Relaxed structures from a DFT study of a free-standing (100) film of 8 cation layers cut from tetragonal (P42/nmc) ZrO2; indexed on a 3.6 × 3.6 × 5.2 Å cell, with 4 H2O taken up on each face per 37 Å² cell

They can include metastable forms, forms that only their symmetry keeps from distorting, and reference structures, such as a clean host or a free molecule. Many lattices were held, and may come from another functional. Learned potentials proposed many of the starting structures, and made any amorphous part.

A film (16 H, 40 O and 16 Zr atoms), relaxed in r2SCAN+rVV10:
72
Lattice="5.2038 0 0 0 7.1895 0 0 0 31.8" pbc="T T F"
H 4.324 2.993 6.977
H 4.324 6.588 6.977
H 2.331 0.809 7.188
O 5.008 2.339 7.186
H 0.655 2.823 7.243
H 2.331 4.404 7.187
O 5.008 5.934 7.186
H 0.655 6.418 7.243
O 2.36 3.56 7.654
O 2.36 7.155 7.654
H 4.42 1.9 8.65
H 4.42 5.494 8.65
O 3.899 1.786 9.5
O 3.899 5.38 9.5
O 1.332 1.792 9.737
Zr 2.331 3.589 9.713
O 1.332 5.387 9.737
Zr 2.331 7.184 9.713
Zr 5.063 1.788 11.334
Zr 5.063 5.383 11.334
O 3.548 0.007 11.388
O 3.548 3.602 11.388
O 0.91 3.589 11.456
O 0.91 7.184 11.456
O 1.507 1.795 13.217
O 4.101 1.8 13.196
Zr 2.535 3.592 13.247
O 1.507 5.389 13.217
O 4.101 5.395 13.197
Zr 2.535 7.186 13.247
O 3.612 0.001 15.007
Zr 5.174 1.796 14.964
O 1.009 3.594 14.999
O 3.612 3.595 15.007
Zr 5.174 5.391 14.964
O 1.009 7.188 14.999
Zr 2.612 0 16.839
O 1.572 1.798 16.803
O 4.173 1.796 16.796
Zr 2.612 3.595 16.839
O 1.572 5.392 16.803
O 4.173 5.39 16.796
O 1.077 0.002 18.585
Zr 0.049 1.799 18.553
O 1.077 3.596 18.585
O 3.686 3.591 18.606
Zr 0.049 5.394 18.553
O 3.686 7.185 18.606
O 1.681 1.802 20.347
O 1.681 5.397 20.347
O 4.246 1.788 20.416
O 4.246 5.382 20.416
Zr 2.732 0.008 20.471
Zr 2.732 3.603 20.471
O 1.263 0.004 22.067
Zr 0.262 1.802 22.089
O 1.263 3.598 22.067
Zr 0.262 5.397 22.089
O 3.9 0.01 22.303
O 3.9 3.604 22.303
H 3.381 3.489 23.154
H 3.381 7.084 23.154
O 0.24 1.828 24.149
O 0.24 5.423 24.149
H 0.272 0.983 24.613
H 1.949 2.56 24.559
O 2.799 3.046 24.617
H 0.272 4.578 24.613
H 1.949 6.155 24.559
O 2.799 6.641 24.616
H 3.485 2.393 24.823
H 3.486 5.988 24.823

A film (16 H, 40 O and 16 Zr atoms), relaxed in r2SCAN+rVV10:
72
Lattice="5.2038 0 0 0 7.1895 0 0 0 32.3" pbc="T T F"
H 4.317 3.002 7.005
H 4.315 6.586 7.009
H 2.328 0.809 7.215
O 4.999 2.345 7.218
H 2.313 4.406 7.221
O 5.001 5.932 7.215
H 0.647 2.827 7.278
H 0.647 6.418 7.272
O 2.343 3.562 7.686
O 2.359 7.155 7.681
H 4.41 1.909 8.677
H 4.413 5.489 8.677
O 3.89 1.793 9.528
O 3.892 5.375 9.527
Zr 2.323 3.59 9.747
Zr 2.326 7.186 9.741
O 1.324 1.789 9.764
O 1.325 5.393 9.766
O 3.544 0.009 11.412
Zr 5.055 1.789 11.358
O 3.541 3.605 11.421
Zr 5.057 5.384 11.358
O 0.899 3.59 11.473
O 0.908 7.186 11.495
O 1.506 1.805 13.249
O 4.101 1.795 13.224
O 1.505 5.382 13.245
O 4.099 5.404 13.225
Zr 2.527 -0.001 13.274
Zr 2.542 3.593 13.287
O 3.621 0.006 15.04
Zr 5.177 1.806 14.989
O 3.61 3.596 15.035
Zr 5.176 5.386 14.984
O 1.006 7.189 15
O 1.016 3.597 15.051
O 1.573 1.76 16.83
O 4.171 1.835 16.828
O 1.577 5.434 16.84
O 4.173 5.358 16.822
Zr 2.632 0.005 16.851
Zr 2.613 3.594 16.911
O 1.015 3.593 18.459
O 3.725 0.001 18.594
Zr 0.055 1.8 18.575
Zr 0.068 5.396 18.557
O 1.129 0.009 18.729
O 3.663 3.596 18.705
O 1.716 1.901 20.424
O 1.716 5.299 20.397
O 4.299 5.469 20.445
Zr 2.717 0.015 20.45
O 4.285 1.717 20.462
Zr 2.924 3.598 20.681
O 1.275 7.182 22.03
Zr 0.329 1.869 22.12
Zr 0.335 5.332 22.062
O 1.49 3.622 22.318
O 4.181 3.606 22.284
O 3.884 7.17 22.333
H 3.31 0.009 23.106
H 2.979 2.961 23.754
O 0.366 1.449 24.169
O 0.31 5.917 24.253
H 0.341 6.924 24.283
O 2.924 2.534 24.63
H 4.795 1.779 24.655
H 2.01 2.175 24.668
H 4.665 5.658 24.717
H 2.303 5.56 25.106
H 3.057 4.226 25.237
O 3.179 5.198 25.295

A film (16 H, 40 O and 16 Zr atoms), relaxed in r2SCAN+rVV10:
72
Lattice="5.2038 0 0 0 7.1895 0 0 0 32.1" pbc="T T F"
H 4.356 0.592 6.992
H 4.356 4.187 6.992
O 5.043 1.244 7.199
H 2.365 2.776 7.195
O 5.043 4.839 7.199
H 2.365 6.371 7.195
H 0.688 0.758 7.253
H 0.689 4.353 7.253
O 2.396 0.026 7.659
O 2.396 3.621 7.659
H 4.46 1.69 8.66
H 4.46 5.285 8.66
O 3.937 1.805 9.509
O 3.937 5.4 9.509
Zr 2.37 0 9.718
O 1.37 1.796 9.744
Zr 2.37 3.595 9.718
O 1.37 5.391 9.744
Zr 5.102 1.801 11.343
Zr 5.102 5.396 11.343
O 3.587 3.584 11.393
O 3.587 7.178 11.393
O 0.95 0 11.461
O 0.95 3.595 11.461
O 1.534 1.796 13.219
O 4.13 1.789 13.201
Zr 2.563 3.593 13.244
O 1.534 5.39 13.219
O 4.13 5.384 13.201
Zr 2.563 7.188 13.244
Zr 5.191 1.794 14.975
O 1.029 3.592 15.002
O 3.631 3.589 15.009
Zr 5.191 5.389 14.975
O 1.029 7.187 15.002
O 3.631 7.184 15.009
O 1.57 1.794 16.807
O 4.172 1.792 16.796
Zr 2.612 3.592 16.83
O 1.57 5.389 16.807
O 4.172 5.387 16.796
Zr 2.612 7.186 16.83
Zr 0.034 1.794 18.567
O 1.065 3.592 18.587
O 3.675 3.591 18.604
Zr 0.033 5.389 18.567
O 1.065 7.186 18.587
O 3.675 7.185 18.604
O 1.641 1.795 20.329
O 1.64 5.39 20.329
O 4.206 1.793 20.421
O 4.206 5.388 20.422
Zr 2.68 3.592 20.451
Zr 2.68 7.187 20.451
O 1.21 -0.001 22.034
O 1.21 3.594 22.034
Zr 0.207 1.81 22.096
Zr 0.207 5.405 22.096
O 3.833 3.59 22.311
O 3.833 7.185 22.311
H 3.313 0.074 23.149
H 3.314 3.668 23.149
O 0.209 1.729 24.128
O 0.209 5.322 24.128
H 1.684 0.843 24.525
H 1.685 4.434 24.526
H 4.705 1.314 24.635
H 4.706 4.905 24.635
O 2.585 0.468 24.702
O 2.585 4.057 24.702
H 2.408 3.199 25.105
H 2.409 6.801 25.108

A film (16 H, 40 O and 16 Zr atoms), relaxed in r2SCAN+rVV10:
72
Lattice="5.2038 0 0 0 7.1895 0 0 0 32.1" pbc="T T F"
H 4.285 0.315 7.012
O 4.995 0.924 7.25
H 2.212 3.07 7.204
H 4.094 4.357 7.184
O 4.858 4.96 7.209
H 0.456 4.416 7.338
H 1.195 0.136 7.426
H 2.052 5.974 7.51
O 2.086 6.93 7.702
O 2.242 3.847 7.772
H 4.721 1.303 8.109
H 4.376 5.491 8.784
O 3.878 5.613 9.626
O 1.078 1.757 9.662
O 3.594 1.755 9.684
Zr 2.208 3.476 9.854
O 1.303 5.362 9.942
Zr 2.247 0.027 9.958
Zr 4.845 1.79 11.295
O 3.488 3.686 11.469
Zr 5.038 5.374 11.483
O 0.848 0.077 11.574
O 0.844 3.483 11.553
O 3.476 7.141 11.585
O 4.125 1.846 13.277
O 1.45 5.375 13.261
Zr 2.538 3.592 13.41
O 4.061 5.367 13.367
Zr 2.494 7.175 13.445
O 1.569 1.798 13.512
Zr 5.179 1.81 15.058
Zr 5.155 5.37 15.104
O 0.989 7.148 15.123
O 3.619 0.027 15.155
O 1.019 3.626 15.161
O 3.61 3.571 15.159
O 1.58 1.762 16.938
O 4.192 1.82 16.939
O 4.182 5.362 16.944
Zr 2.647 0.017 16.995
Zr 2.623 3.579 17.041
O 1.608 5.43 16.975
O 1.029 3.591 18.587
O 3.742 0.022 18.731
Zr 0.061 1.797 18.689
Zr 0.103 5.403 18.655
O 1.149 0.013 18.838
O 3.678 3.545 18.822
O 1.754 1.906 20.546
O 1.75 5.311 20.525
O 4.326 5.439 20.515
Zr 2.764 0.014 20.616
O 4.315 1.703 20.63
Zr 2.956 3.599 20.804
Zr 0.351 5.362 22.142
O 1.295 0.027 22.157
Zr 0.39 1.912 22.246
O 1.521 3.631 22.438
O 4.208 3.634 22.414
O 3.924 6.967 22.473
H 3.426 7.089 23.315
H 3.078 4.088 23.993
O 0.355 1.541 24.327
O 0.509 5.652 24.398
H 0.542 6.608 24.588
H 1.4 5.257 24.675
H 2.143 0.974 24.762
O 2.944 0.431 24.891
H 3.708 1.033 24.916
H 0.386 2.319 24.896
O 2.805 4.469 24.852
H 3.515 5.079 25.088

A film (16 H, 40 O and 16 Zr atoms), relaxed in r2SCAN+rVV10:
72
Lattice="5.2038 0 0 0 7.1895 0 0 0 32" pbc="T T F"
H 3.064 0.048 7.01
H 4.405 3.224 7.085
O 0.009 2.703 7.225
H 0.812 3.274 7.277
H 0.734 1.034 7.471
H 2.568 4.664 7.452
O 2.48 3.743 7.734
O 0.834 0.11 7.768
O 3.461 6.884 7.811
H 5.072 7.034 7.796
H 4.578 2.081 8.765
H 4.599 5.225 8.803
Zr 2.439 0.014 9.586
O 4.019 1.935 9.559
O 4.101 5.134 9.619
O 1.468 1.786 9.812
Zr 2.443 3.597 9.83
O 1.489 5.441 9.838
O 3.579 7.178 11.323
Zr 5.135 1.796 11.418
O 0.97 3.593 11.484
O 3.604 3.584 11.544
Zr 5.174 5.413 11.467
O 0.956 0.023 11.599
Zr 2.569 0.01 13.241
O 4.126 1.708 13.246
O 1.528 1.828 13.289
Zr 2.558 3.597 13.329
O 1.516 5.372 13.256
O 4.115 5.469 13.263
Zr 5.191 1.793 15.025
Zr 5.188 5.402 15.033
O 1.028 7.187 15.005
O 3.627 0.003 15.08
O 1.022 3.603 15.099
O 3.633 3.588 15.052
O 4.165 1.834 16.85
Zr 2.636 0.013 16.871
O 1.557 1.754 16.858
Zr 2.603 3.585 16.931
O 1.573 5.443 16.858
O 4.16 5.35 16.857
O 1 3.599 18.472
O 3.715 0.027 18.629
Zr 0.036 1.8 18.611
Zr 0.073 5.407 18.572
O 3.644 3.54 18.732
O 1.118 0.01 18.764
O 1.702 1.915 20.439
O 1.706 5.306 20.43
O 4.283 5.44 20.419
Zr 2.719 0.017 20.504
O 4.268 1.701 20.539
Zr 2.917 3.6 20.706
Zr 0.31 5.364 22.048
O 1.252 0.031 22.053
Zr 0.346 1.914 22.155
O 1.479 3.63 22.347
O 4.167 3.636 22.318
O 3.879 6.961 22.374
H 3.379 7.079 23.214
H 3.017 4.089 23.902
O 0.307 1.534 24.234
O 0.462 5.659 24.301
H 0.491 6.615 24.492
H 1.351 5.264 24.584
H 2.1 0.966 24.673
O 2.9 0.421 24.803
H 3.665 1.022 24.82
H 0.339 2.308 24.807
O 2.752 4.471 24.762
H 3.463 5.084 24.99

A film (16 H, 40 O and 16 Zr atoms), relaxed in r2SCAN+rVV10:
72
Lattice="5.2038 0 0 0 7.1895 0 0 0 32.4" pbc="T T F"
H 4.997 2.665 6.999
O 5.041 3.625 7.14
H 0.789 3.808 7.278
H 0.345 0.355 7.372
O 4.674 0.769 7.433
H 3.281 3.883 7.544
H 3.07 7.086 7.459
H 2.304 5.72 7.836
O 2.246 6.734 7.871
O 2.43 4.067 7.987
H 4.638 1.164 8.33
H 4.513 5.54 8.984
O 1.102 1.734 9.785
O 3.622 1.749 9.828
O 4.03 5.723 9.797
Zr 2.255 3.445 9.967
Zr 2.289 0.021 10.104
O 1.39 5.358 10.122
Zr 4.88 1.787 11.44
O 3.529 3.695 11.583
O 0.888 0.088 11.741
O 0.892 3.465 11.7
Zr 5.109 5.368 11.665
O 3.506 7.153 11.742
O 4.157 1.87 13.416
O 1.471 5.37 13.392
Zr 2.573 3.588 13.534
O 4.082 5.359 13.516
Zr 2.508 7.177 13.58
O 1.602 1.803 13.681
Zr 5.195 1.816 15.214
O 3.633 0.033 15.294
O 1.036 3.635 15.312
O 3.623 3.572 15.303
Zr 5.163 5.369 15.265
O 1 7.143 15.262
Zr 2.642 0.024 17.118
O 1.566 1.759 17.072
O 4.183 1.824 17.082
O 1.601 5.44 17.122
O 4.172 5.362 17.09
Zr 2.611 3.578 17.17
O 1.001 3.591 18.705
Zr 0.03 1.806 18.85
Zr 0.093 5.407 18.805
O 3.723 0.034 18.868
O 1.13 0.023 18.992
O 3.649 3.527 18.968
O 1.714 5.305 20.645
O 4.299 5.433 20.643
Zr 2.697 0.025 20.719
O 1.71 1.927 20.685
O 4.277 1.699 20.798
Zr 2.924 3.605 20.944
O 1.216 0.034 22.264
Zr 0.313 5.371 22.281
Zr 0.345 1.944 22.418
O 4.182 3.644 22.556
O 1.498 3.657 22.599
O 3.783 6.875 22.588
H 3.291 7.044 23.399
H 3.164 4.23 24.055
O 0.178 1.328 24.4
O 0.355 5.849 24.513
H 0.299 6.863 24.549
H 4.531 1.512 24.844
O 3.13 4.631 24.95
H 4.734 5.498 24.925
H 2.254 5.043 25.012
H 1.82 1.59 25.113
O 2.771 1.773 25.261
H 2.814 2.732 25.401
